Relaxed surfaces of MnGe2Se4 (R-3m)

Miller indices refer to the conventional cell with roughly a = 3.7 Å, c = 40.4 Å. A slab's termination, or an adsorbate's site, needn't be the most stable one. Unless it was free, the lattice is the bulk crystal's, which may come from another functional.

A (0001) slab (8 Ge, 4 Mn and 16 Se atoms), relaxed in r2SCAN+rVV10:
28
Lattice="3.7196 0 0 0 12.8335 0 0 0 23.983" pbc="T T F"
Se 0 0.271 7.141
Se 0 6.688 7.141
Se 1.86 3.471 7.17
Se 1.86 9.887 7.17
Ge 1.86 1.323 8.526
Ge 0 4.557 8.535
Ge 1.86 7.739 8.526
Ge 0 10.974 8.535
Se 0 2.433 10.54
Se 0 8.849 10.54
Se 1.86 5.635 10.581
Se 1.86 12.052 10.581
Mn 0 0.332 11.994
Mn 1.86 3.479 11.989
Mn 0 6.749 11.994
Mn 1.86 9.896 11.989
Se 1.86 1.379 13.443
Se 0 4.593 13.402
Se 1.86 7.796 13.443
Se 0 11.009 13.402
Ge 1.86 5.671 15.448
Ge 1.86 12.088 15.448
Ge 0 2.489 15.457
Ge 0 8.906 15.457
Se 0 0.341 16.813
Se 1.86 3.54 16.842
Se 0 6.758 16.813
Se 1.86 9.957 16.842
